Relaxed surfaces of HfOs2Al2 (I4/mmm)

Miller indices refer to the conventional cell with roughly a = 3.2 Å, c = 14.8 Å. A slab's termination, or an adsorbate's site, needn't be the most stable one. Unless it was free, the lattice is the bulk crystal's, which may come from another functional.

A (001) slab (4 Al, 2 Hf and 4 Os atoms), relaxed in RPBE:
10
Lattice="3.2435 0 0 0 3.2435 0 0 0 28.4101" pbc="T T F"
Al 0 0 7.534
Os 1.622 1.622 8.786
Hf 0 0 10.482
Os 1.622 1.622 12.173
Al 0 0 13.463
Al 1.622 1.622 14.947
Os 0 0 16.237
Hf 1.622 1.622 17.928
Os 0 0 19.624
Al 1.622 1.622 20.877

A (001) slab with H added as an adsorbate (16 Al, 1 H, 8 Hf and 16 Os atoms), relaxed in RPBE with the first 20 atoms held:
41
Lattice="6.4869 0 0 0 6.4869 0 0 0 28.4101" pbc="T T F"
Al 0 0 6.284
Al 3.243 0 6.284
Al 0 3.243 6.284
Al 3.243 3.243 6.284
Os 1.622 1.622 7.536
Os 4.865 1.622 7.536
Os 1.622 4.865 7.536
Os 4.865 4.865 7.536
Hf 0 0 9.232
Hf 3.243 0 9.232
Hf 0 3.243 9.232
Hf 3.243 3.243 9.232
Os 1.622 1.622 10.923
Os 4.865 1.622 10.923
Os 1.622 4.865 10.923
Os 4.865 4.865 10.923
Al 0 0 12.213
Al 3.243 0 12.213
Al 0 3.243 12.213
Al 3.243 3.243 12.213
Al 1.622 1.622 13.708
Al 4.865 1.622 13.7
Al 1.622 4.865 13.7
Al 4.865 4.865 13.7
Os 0.002 0.002 14.976
Os 3.241 0.002 14.976
Os 0.002 3.241 14.976
Os 3.241 3.241 14.976
Hf 1.622 1.622 16.727
Hf 4.865 1.622 16.678
Hf 1.622 4.865 16.678
Hf 4.865 4.865 16.67
Os 0.002 0.002 18.354
Os 3.241 0.002 18.354
Os 0.002 3.241 18.354
Os 3.241 3.241 18.354
Al 4.865 1.622 19.608
Al 1.622 4.865 19.608
Al 4.865 4.865 19.601
Al 1.622 1.622 19.869
H 1.622 1.622 21.476

A (001) slab with H added as an adsorbate (16 Al, 1 H, 8 Hf and 16 Os atoms), relaxed in RPBE with the first 20 atoms held:
41
Lattice="6.4869 0 0 0 6.4869 0 0 0 28.4101" pbc="T T F"
Al 0 0 6.284
Al 3.243 0 6.284
Al 0 3.243 6.284
Al 3.243 3.243 6.284
Os 1.622 1.622 7.536
Os 4.865 1.622 7.536
Os 1.622 4.865 7.536
Os 4.865 4.865 7.536
Hf 0 0 9.232
Hf 3.243 0 9.232
Hf 0 3.243 9.232
Hf 3.243 3.243 9.232
Os 1.622 1.622 10.923
Os 4.865 1.622 10.923
Os 1.622 4.865 10.923
Os 4.865 4.865 10.923
Al 0 0 12.213
Al 3.243 0 12.213
Al 0 3.243 12.213
Al 3.243 3.243 12.213
Al 1.625 1.625 13.695
Al 4.862 1.625 13.695
Al 1.625 4.862 13.695
Al 4.862 4.862 13.695
Os 0 0 14.989
Os 3.243 0 14.986
Os 0 3.243 14.986
Os 3.243 3.243 14.996
Hf 1.613 1.613 16.678
Hf 4.874 1.613 16.678
Hf 1.613 4.874 16.678
Hf 4.874 4.874 16.678
Os 3.243 3.243 18.309
Os 3.243 0 18.417
Os 0 3.243 18.417
Os 0 0 18.531
Al 1.693 1.693 19.638
Al 4.793 1.693 19.638
Al 1.693 4.793 19.638
Al 4.793 4.793 19.638
H 0 0 20.204
